Relaxed structures from a DFT study of CH3NHCHCH2 adsorbed on Ru(0001)

They can include metastable forms and reference structures, such as a clean host or a free molecule. Learned potentials proposed many of the starting structures, and made any amorphous part.

A slab (C3H7NRu64), relaxed in rev-vdW-DF2 with the first 32 atoms held:
75
Lattice="10.8425 0 0 -5.4212 9.3898 0 0 0 22.5" pbc="T T F"
Ru 0 1.565 6
Ru 2.711 1.565 6
Ru 5.421 1.565 6
Ru 8.132 1.565 6
Ru -1.355 3.912 6
Ru 1.355 3.912 6
Ru 4.066 3.912 6
Ru 6.777 3.912 6
Ru -2.711 6.26 6
Ru 0 6.26 6
Ru 2.711 6.26 6
Ru 5.421 6.26 6
Ru -4.066 8.607 6
Ru -1.355 8.607 6
Ru 1.355 8.607 6
Ru 4.066 8.607 6
Ru 1.355 0.783 8.138
Ru 4.066 0.783 8.138
Ru 6.777 0.783 8.138
Ru 9.487 0.783 8.138
Ru 0 3.13 8.138
Ru 2.711 3.13 8.138
Ru 5.421 3.13 8.138
Ru 8.132 3.13 8.138
Ru -1.355 5.477 8.138
Ru 1.355 5.477 8.138
Ru 4.066 5.477 8.138
Ru 6.777 5.477 8.138
Ru -2.711 7.825 8.138
Ru 0 7.825 8.138
Ru 2.711 7.825 8.138
Ru 5.421 7.825 8.138
Ru 8.135 1.557 10.245
Ru 0.007 1.564 10.26
Ru 2.713 1.56 10.27
Ru 5.432 1.563 10.268
Ru -1.359 3.907 10.27
Ru 1.364 3.911 10.268
Ru 4.072 3.908 10.268
Ru 6.793 3.905 10.275
Ru -2.704 6.257 10.263
Ru 0.002 6.256 10.278
Ru 2.715 6.26 10.269
Ru 5.43 6.258 10.278
Ru -4.059 8.606 10.263
Ru -1.352 8.605 10.267
Ru 1.36 8.607 10.276
Ru 4.075 8.598 10.264
Ru 1.374 0.783 12.327
Ru 4.061 0.786 12.33
Ru 6.749 0.769 12.335
Ru 2.707 3.124 12.332
Ru 5.386 3.145 12.32
Ru 0.049 3.157 12.313
Ru -1.335 5.489 12.331
Ru 1.352 5.48 12.333
Ru 4.071 5.479 12.329
Ru 6.758 5.497 12.327
Ru -2.715 7.829 12.336
Ru 0.003 7.831 12.332
Ru 2.707 7.801 12.325
Ru 5.439 7.817 12.325
Ru 9.494 0.77 12.358
Ru 8.114 3.151 12.462
C 8.074 2.013 14.373
N 9.233 1.147 14.482
H 7.139 1.479 14.618
C 8.164 3.415 14.626
H -0.781 1.701 14.732
H -1.734 3.821 15.002
H 7.273 3.926 14.998
H 2.817 8.781 15.092
C 9.082 0.015 15.422
H 4.575 8.798 15.39
H 8.898 0.384 16.444

A slab (C3H7NRu64), relaxed in rev-vdW-DF2 with the first 32 atoms held:
75
Lattice="10.8425 0 0 -5.4212 9.3898 0 0 0 22.5" pbc="T T F"
Ru 0 1.565 6
Ru 2.711 1.565 6
Ru 5.421 1.565 6
Ru 8.132 1.565 6
Ru -1.355 3.912 6
Ru 1.355 3.912 6
Ru 4.066 3.912 6
Ru 6.777 3.912 6
Ru -2.711 6.26 6
Ru 0 6.26 6
Ru 2.711 6.26 6
Ru 5.421 6.26 6
Ru -4.066 8.607 6
Ru -1.355 8.607 6
Ru 1.355 8.607 6
Ru 4.066 8.607 6
Ru 1.355 0.783 8.138
Ru 4.066 0.783 8.138
Ru 6.777 0.783 8.138
Ru 9.487 0.783 8.138
Ru 0 3.13 8.138
Ru 2.711 3.13 8.138
Ru 5.421 3.13 8.138
Ru 8.132 3.13 8.138
Ru -1.355 5.477 8.138
Ru 1.355 5.477 8.138
Ru 4.066 5.477 8.138
Ru 6.777 5.477 8.138
Ru -2.711 7.825 8.138
Ru 0 7.825 8.138
Ru 2.711 7.825 8.138
Ru 5.421 7.825 8.138
Ru -1.353 8.6 10.247
Ru 0.008 1.557 10.278
Ru 2.725 1.555 10.261
Ru 5.423 1.561 10.268
Ru 8.147 1.565 10.271
Ru -1.352 3.907 10.273
Ru 1.361 3.912 10.277
Ru 4.074 3.908 10.262
Ru 6.786 3.913 10.271
Ru -2.704 6.257 10.273
Ru 0.008 6.256 10.277
Ru 2.721 6.256 10.27
Ru 5.431 6.256 10.261
Ru -4.05 8.607 10.263
Ru 1.363 8.602 10.265
Ru 4.073 8.606 10.266
Ru 1.357 0.776 12.332
Ru 6.812 0.753 12.347
Ru 9.503 0.779 12.331
Ru -0.002 3.127 12.335
Ru 2.673 3.136 12.311
Ru 8.16 3.141 12.327
Ru -1.356 5.466 12.333
Ru 1.361 5.481 12.331
Ru 4.062 5.497 12.321
Ru 6.79 5.503 12.327
Ru -2.726 7.814 12.33
Ru -0.003 7.798 12.323
Ru 2.737 7.805 12.327
Ru 5.423 7.822 12.333
Ru 5.424 3.159 12.368
Ru 4.096 0.816 12.456
C 5.41 0.377 14.186
H 6.519 0.659 14.289
C 4.484 1.457 14.464
N 5.046 2.811 14.498
H 4.274 3.471 14.659
H -0.165 8.815 14.713
H 3.663 1.288 15.172
H 7.011 2.52 15.253
C 6.098 3.07 15.511
H 6.331 4.143 15.492
H 5.751 2.772 16.514

A slab (C3H7NRu64), relaxed in rev-vdW-DF2 with the first 32 atoms held:
75
Lattice="10.8425 0 0 -5.4212 9.3898 0 0 0 22.5" pbc="T T F"
Ru 0 1.565 6
Ru 2.711 1.565 6
Ru 5.421 1.565 6
Ru 8.132 1.565 6
Ru -1.355 3.912 6
Ru 1.355 3.912 6
Ru 4.066 3.912 6
Ru 6.777 3.912 6
Ru -2.711 6.26 6
Ru 0 6.26 6
Ru 2.711 6.26 6
Ru 5.421 6.26 6
Ru -4.066 8.607 6
Ru -1.355 8.607 6
Ru 1.355 8.607 6
Ru 4.066 8.607 6
Ru 1.355 0.783 8.138
Ru 4.066 0.783 8.138
Ru 6.777 0.783 8.138
Ru 9.487 0.783 8.138
Ru 0 3.13 8.138
Ru 2.711 3.13 8.138
Ru 5.421 3.13 8.138
Ru 8.132 3.13 8.138
Ru -1.355 5.477 8.138
Ru 1.355 5.477 8.138
Ru 4.066 5.477 8.138
Ru 6.777 5.477 8.138
Ru -2.711 7.825 8.138
Ru 0 7.825 8.138
Ru 2.711 7.825 8.138
Ru 5.421 7.825 8.138
Ru 0.007 1.562 10.265
Ru 2.72 1.558 10.265
Ru 5.426 1.563 10.259
Ru 8.139 1.559 10.27
Ru -1.351 3.906 10.272
Ru 1.355 3.915 10.27
Ru 4.076 3.911 10.259
Ru 6.784 3.91 10.282
Ru -2.707 6.259 10.275
Ru 0.008 6.259 10.28
Ru 2.718 6.254 10.261
Ru 5.424 6.253 10.269
Ru -4.056 8.607 10.263
Ru -1.35 8.61 10.263
Ru 1.356 8.607 10.261
Ru 4.072 8.601 10.266
Ru 1.312 0.755 12.317
Ru 6.817 0.769 12.319
Ru 9.495 0.779 12.334
Ru -0.017 3.125 12.327
Ru 5.462 3.13 12.333
Ru 8.141 3.122 12.334
Ru -1.35 5.474 12.333
Ru 1.351 5.499 12.327
Ru 4.077 5.5 12.326
Ru 6.776 5.48 12.332
Ru -2.713 7.808 12.327
Ru 0.009 7.808 12.327
Ru 2.711 7.819 12.33
Ru 5.422 7.825 12.332
Ru 2.692 3.139 12.357
Ru 4.081 0.788 12.459
C 4.126 1.971 14.36
N 2.948 2.806 14.485
C 4.079 0.568 14.626
H 5.052 2.531 14.591
H 2.136 2.234 14.749
H 3.153 0.14 15.022
H 4.991 0.086 14.985
H 3.915 4.587 15.064
C 3.087 3.95 15.41
H 2.161 4.539 15.384
H 3.291 3.597 16.434

A slab (C3H7NRu64), relaxed in rev-vdW-DF2 with the first 32 atoms held:
75
Lattice="10.8425 0 0 -5.4212 9.3898 0 0 0 22.5" pbc="T T F"
Ru 0 1.565 6
Ru 2.711 1.565 6
Ru 5.421 1.565 6
Ru 8.132 1.565 6
Ru -1.355 3.912 6
Ru 1.355 3.912 6
Ru 4.066 3.912 6
Ru 6.777 3.912 6
Ru -2.711 6.26 6
Ru 0 6.26 6
Ru 2.711 6.26 6
Ru 5.421 6.26 6
Ru -4.066 8.607 6
Ru -1.355 8.607 6
Ru 1.355 8.607 6
Ru 4.066 8.607 6
Ru 1.355 0.783 8.138
Ru 4.066 0.783 8.138
Ru 6.777 0.783 8.138
Ru 9.487 0.783 8.138
Ru 0 3.13 8.138
Ru 2.711 3.13 8.138
Ru 5.421 3.13 8.138
Ru 8.132 3.13 8.138
Ru -1.355 5.477 8.138
Ru 1.355 5.477 8.138
Ru 4.066 5.477 8.138
Ru 6.777 5.477 8.138
Ru -2.711 7.825 8.138
Ru 0 7.825 8.138
Ru 2.711 7.825 8.138
Ru 5.421 7.825 8.138
Ru -1.348 8.61 10.247
Ru 0.011 1.562 10.277
Ru 2.72 1.552 10.263
Ru 5.427 1.562 10.272
Ru 8.138 1.566 10.274
Ru -1.349 3.898 10.27
Ru 1.359 3.908 10.265
Ru 4.074 3.906 10.262
Ru 6.78 3.908 10.274
Ru -2.705 6.259 10.266
Ru 0.009 6.256 10.266
Ru 2.719 6.254 10.27
Ru 5.429 6.257 10.261
Ru -4.053 8.599 10.263
Ru 1.364 8.601 10.278
Ru 4.068 8.603 10.278
Ru 1.364 0.786 12.331
Ru 4.067 0.805 12.329
Ru 6.787 0.79 12.332
Ru 9.489 0.787 12.335
Ru 0.011 3.117 12.331
Ru 2.713 3.128 12.331
Ru 5.408 3.104 12.329
Ru 8.135 3.097 12.329
Ru 1.387 5.463 12.326
Ru 4.048 5.467 12.316
Ru 0.023 7.84 12.326
Ru 2.705 7.819 12.33
Ru 5.404 7.854 12.315
Ru -1.306 5.46 12.351
Ru 6.746 5.47 12.377
Ru -2.73 7.784 12.447
C -1.634 6.886 14.158
H -1.301 5.789 14.288
N 6.981 5.885 14.515
C -3.041 7.095 14.457
H -0.901 7.519 14.681
H 7.544 5.088 14.845
H 5.163 6.843 14.987
H -3.342 7.87 15.169
H 5.198 5.09 15.309
C 5.783 6.017 15.367
H 6.072 6.222 16.412

A slab (C3H7NRu64), relaxed in rev-vdW-DF2 with the first 32 atoms held:
75
Lattice="10.8425 0 0 -5.4212 9.3898 0 0 0 22.5" pbc="T T F"
Ru 0 1.565 6
Ru 2.711 1.565 6
Ru 5.421 1.565 6
Ru 8.132 1.565 6
Ru -1.355 3.912 6
Ru 1.355 3.912 6
Ru 4.066 3.912 6
Ru 6.777 3.912 6
Ru -2.711 6.26 6
Ru 0 6.26 6
Ru 2.711 6.26 6
Ru 5.421 6.26 6
Ru -4.066 8.607 6
Ru -1.355 8.607 6
Ru 1.355 8.607 6
Ru 4.066 8.607 6
Ru 1.355 0.783 8.138
Ru 4.066 0.783 8.138
Ru 6.777 0.783 8.138
Ru 9.487 0.783 8.138
Ru 0 3.13 8.138
Ru 2.711 3.13 8.138
Ru 5.421 3.13 8.138
Ru 8.132 3.13 8.138
Ru -1.355 5.477 8.138
Ru 1.355 5.477 8.138
Ru 4.066 5.477 8.138
Ru 6.777 5.477 8.138
Ru -2.711 7.825 8.138
Ru 0 7.825 8.138
Ru 2.711 7.825 8.138
Ru 5.421 7.825 8.138
Ru 5.423 1.561 10.246
Ru 0.008 1.558 10.276
Ru 2.717 1.558 10.273
Ru 8.136 1.56 10.265
Ru -1.339 3.914 10.268
Ru 1.358 3.905 10.273
Ru 4.074 3.91 10.278
Ru 6.781 3.909 10.265
Ru -2.701 6.253 10.263
Ru 0.004 6.26 10.276
Ru 2.72 6.252 10.276
Ru 5.431 6.258 10.27
Ru -4.058 8.605 10.263
Ru -1.341 8.609 10.262
Ru 1.362 8.61 10.265
Ru 4.071 8.603 10.26
Ru 1.388 0.78 12.328
Ru 4.049 0.765 12.327
Ru 0.028 3.146 12.329
Ru 2.701 3.127 12.331
Ru 5.404 3.136 12.33
Ru -1.346 5.488 12.329
Ru 1.357 5.47 12.335
Ru 4.077 5.47 12.33
Ru 6.777 5.51 12.327
Ru -2.709 7.824 12.332
Ru -0.001 7.825 12.332
Ru 2.697 7.784 12.315
Ru 5.442 7.809 12.316
Ru 6.823 0.781 12.441
Ru 9.507 0.753 12.376
Ru 8.13 3.177 12.353
C 7.049 2.184 14.156
H 7.832 3.021 14.287
N 9.029 0.754 14.511
C 7.571 0.86 14.451
H 6.135 2.503 14.681
H 9.44 1.641 14.837
H 3.704 8.088 14.974
H 7.048 0.211 15.161
H 5.192 9.009 15.308
C 4.096 9.041 15.361
H 3.766 9.18 16.405
